Relaxed structures: Fm-3m TiC(100) on Fm-3m Ir2P(100)

8 cells of TiC(100) on 5 of Ir2P(100), with [010] along [01-3]; the film is strained by +1.1% and +1.1% in the plane and −0.3% along its normal. The learned potential PET-MAD placed the film on the substrate, for up to three pairs of terminations. DFT then relaxed up to 6 Å on each side of the interface, with the rest of the substrate held and the rest of the film rigid, and the same atoms of each slab alone.

The interface (48 C, 50 Ir, 25 P and 48 Ti atoms), relaxed in r2SCAN+rVV10:
171
Lattice="3.911 7.822 0 -7.822 3.911 0 0 0 38.4" pbc="T T F"
P -1.955 1.954 6.638
P -5.866 5.864 6.638
P -1.955 5.864 6.638
P 1.956 5.864 6.638
P -1.955 9.775 6.638
Ir -3.909 1.953 7.884
Ir 0.002 1.954 7.884
Ir -5.864 3.909 7.884
Ir -1.953 3.909 7.884
Ir -3.909 5.864 7.884
Ir 0.002 5.864 7.884
Ir -5.864 7.82 7.884
Ir -1.953 7.82 7.884
Ir 1.958 7.82 7.884
Ir -3.909 9.775 7.884
P -7.82 3.911 9.266
P -3.909 3.911 9.266
P 0.002 3.911 9.266
P -3.909 7.822 9.266
P 0.002 7.822 9.266
Ir -3.909 1.955 10.65
Ir 0.002 1.955 10.65
Ir -5.864 3.91 10.649
Ir -1.953 3.91 10.649
Ir -3.909 5.866 10.65
Ir 0.002 5.866 10.65
Ir -5.864 7.821 10.649
Ir -1.953 7.821 10.649
Ir 1.958 7.821 10.649
Ir -3.909 9.777 10.65
P -1.956 1.956 12.02
P -5.867 5.867 12.02
P -1.956 5.867 12.02
P 1.956 5.867 12.02
P -1.956 9.777 12.02
Ir -3.911 1.956 13.403
Ir 0 1.956 13.403
Ir -5.867 3.911 13.403
Ir -1.955 3.911 13.403
Ir 1.956 3.911 13.403
Ir -3.911 5.867 13.403
Ir 0 5.867 13.403
Ir -1.955 7.822 13.403
Ir 1.956 7.822 13.403
Ir -3.911 9.777 13.403
P 0 0.001 14.799
P -3.91 3.928 14.785
P -0.017 3.913 14.785
P -3.895 7.822 14.785
P -0.002 7.807 14.785
Ir -3.912 1.957 16.03
Ir 1.955 3.913 16.03
Ir 0.058 1.954 16.2
Ir -5.871 3.854 16.2
Ir -1.941 3.913 16.212
Ir -3.912 5.853 16.213
Ir -0.001 5.883 16.212
Ir -1.971 7.824 16.213
Ir 1.958 7.883 16.2
Ir -3.971 9.783 16.2
P -1.816 2.016 17.58
P -5.81 5.728 17.58
P -1.956 5.87 17.645
P 1.897 6.01 17.58
P -2.099 9.723 17.58
Ir -3.912 1.958 18.578
Ir 1.953 3.914 18.578
Ir 0.089 1.974 19.021
Ir -5.854 3.823 19.021
Ir 1.94 7.917 19.021
Ir -4.005 9.767 19.02
Ir -2.248 3.928 19.071
Ir -0.015 5.581 19.071
Ir -3.9 6.16 19.071
Ir -1.668 7.813 19.071
C 0.906 1.992 21.033
C -5.839 3.009 21.034
C 1.923 8.736 21.032
C -4.821 9.754 21.033
Ti -0.002 0.006 21.064
Ti -3.913 1.963 21.144
C -2.892 3.9 21.066
Ti 1.953 3.918 21.144
C 0.015 4.939 21.067
C -3.931 6.806 21.066
C -1.024 7.846 21.066
Ti -0.98 2.962 21.186
Ti -4.87 4.895 21.187
Ti -1.958 5.873 21.164
Ti 0.953 6.851 21.186
Ti -2.935 8.784 21.187
C -0.003 0.007 23.216
C -3.913 1.962 23.213
Ti 0.956 1.957 23.227
C -0.98 2.937 23.247
Ti -5.874 2.959 23.227
Ti -2.918 3.911 23.244
C 1.953 3.918 23.213
C -4.894 4.896 23.247
Ti 0.004 4.914 23.245
C -1.958 5.873 23.24
Ti -3.92 6.833 23.245
C 0.978 6.851 23.247
Ti -0.998 7.835 23.245
C -2.936 8.809 23.247
Ti 1.958 8.788 23.226
Ti -4.872 9.789 23.226
Ti -0.003 0.007 25.364
C -1.96 0.982 25.368
Ti -3.914 1.963 25.38
C 0.972 1.965 25.368
C -5.867 2.943 25.368
Ti -0.977 2.938 25.379
C -2.935 3.915 25.374
Ti 1.953 3.918 25.38
Ti -4.893 4.893 25.379
C 0.001 4.896 25.374
Ti -1.958 5.873 25.379
C 2.934 5.871 25.368
C -3.917 6.851 25.374
Ti 0.977 6.854 25.379
C -0.981 7.832 25.374
Ti -2.939 8.809 25.379
C -0.001 0.006 27.53
Ti -1.959 0.986 27.524
C -3.912 1.961 27.53
Ti 0.974 1.964 27.524
Ti -5.87 2.942 27.524
C -0.979 2.939 27.53
Ti -2.937 3.919 27.524
C 1.954 3.917 27.53
C -4.89 4.894 27.53
Ti -0.003 4.897 27.524
C -1.957 5.872 27.53
Ti 2.93 5.875 27.524
C 0.976 6.85 27.53
Ti -3.914 6.853 27.524
Ti -0.981 7.83 27.524
C -2.935 8.805 27.53
Ti -0.003 0.008 29.66
C -1.959 0.984 29.673
Ti -3.914 1.964 29.66
C 0.975 1.962 29.673
C -5.87 2.939 29.673
Ti -0.981 2.941 29.66
C -2.936 3.917 29.673
Ti 1.952 3.919 29.66
Ti -4.892 4.897 29.66
C -0.003 4.895 29.673
Ti -1.959 5.875 29.66
C 2.93 5.872 29.673
C -3.914 6.85 29.673
Ti 0.975 6.852 29.66
C -0.981 7.828 29.673
Ti -2.937 8.808 29.66
Ti -1.959 0.985 31.737
Ti 0.975 1.962 31.737
Ti -5.87 2.94 31.737
Ti -2.937 3.918 31.737
Ti -0.003 4.896 31.737
Ti 2.93 5.873 31.737
Ti -3.914 6.851 31.737
Ti -0.981 7.829 31.737
C -0.002 0.007 31.833
C -3.914 1.963 31.833
C -0.98 2.94 31.833
C 1.953 3.918 31.833
C -4.891 4.896 31.833
C -1.958 5.873 31.833
C 0.975 6.851 31.833
C -2.936 8.807 31.833

The strained slab of Fm-3m TiC(100) alone (48 C and 48 Ti atoms), relaxed in r2SCAN+rVV10:
96
Lattice="3.911 7.822 0 -7.822 3.911 0 0 0 24" pbc="T T F"
C -1.958 0.988 6.62
C 0.975 1.966 6.62
C -5.869 2.943 6.62
C -2.936 3.921 6.62
C -0.003 4.899 6.62
C 2.93 5.877 6.62
C -3.914 6.854 6.62
C -0.981 7.832 6.62
Ti -0.003 0.01 6.711
Ti -3.914 1.966 6.711
Ti -0.981 2.943 6.711
Ti 1.953 3.921 6.711
Ti -4.892 4.899 6.711
Ti -1.958 5.877 6.711
Ti 0.975 6.854 6.711
Ti -2.936 8.81 6.711
C -0.003 0.01 8.77
Ti -1.959 0.988 8.79
C -3.914 1.966 8.77
Ti 0.975 1.966 8.79
Ti -5.87 2.944 8.79
C -0.98 2.943 8.77
Ti -2.936 3.922 8.79
C 1.953 3.921 8.77
C -4.891 4.899 8.77
Ti -0.003 4.899 8.79
C -1.958 5.876 8.77
Ti 2.93 5.877 8.79
Ti -3.914 6.855 8.79
C 0.975 6.854 8.77
Ti -0.981 7.832 8.79
C -2.936 8.81 8.77
Ti -0.003 0.01 10.929
C -1.959 0.987 10.916
Ti -3.914 1.966 10.929
C 0.975 1.965 10.916
C -5.87 2.943 10.916
Ti -0.981 2.944 10.929
C -2.936 3.921 10.916
Ti 1.952 3.921 10.929
Ti -4.892 4.899 10.929
C -0.003 4.898 10.916
Ti -1.959 5.877 10.929
C 2.93 5.876 10.916
C -3.914 6.854 10.916
Ti 0.975 6.855 10.929
C -0.981 7.832 10.916
Ti -2.936 8.81 10.929
C -0.002 0.009 13.081
Ti -1.959 0.989 13.074
C -3.913 1.964 13.081
Ti 0.974 1.967 13.074
Ti -5.87 2.944 13.074
C -0.979 2.942 13.081
Ti -2.937 3.922 13.074
C 1.954 3.92 13.081
C -4.89 4.897 13.081
Ti -0.004 4.9 13.074
C -1.957 5.875 13.081
Ti 2.93 5.878 13.074
Ti -3.915 6.855 13.074
C 0.976 6.853 13.081
Ti -0.982 7.833 13.074
C -2.935 8.808 13.081
Ti -0.004 0.011 15.21
C -1.959 0.987 15.223
Ti -3.915 1.966 15.21
C 0.974 1.964 15.223
C -5.87 2.942 15.223
Ti -0.981 2.944 15.21
C -2.937 3.92 15.223
Ti 1.952 3.922 15.21
Ti -4.892 4.9 15.21
C -0.003 4.898 15.223
Ti -1.959 5.877 15.21
C 2.93 5.875 15.223
C -3.914 6.853 15.223
Ti 0.974 6.855 15.21
C -0.981 7.831 15.223
Ti -2.937 8.811 15.21
Ti -1.959 0.988 17.287
Ti 0.974 1.965 17.287
Ti -5.87 2.943 17.287
Ti -2.937 3.921 17.287
Ti -0.003 4.899 17.287
Ti 2.93 5.876 17.287
Ti -3.915 6.854 17.287
Ti -0.981 7.832 17.287
C -0.003 0.01 17.383
C -3.914 1.965 17.383
C -0.98 2.943 17.383
C 1.953 3.921 17.383
C -4.891 4.899 17.383
C -1.958 5.876 17.383
C 0.975 6.854 17.383
C -2.936 8.81 17.383
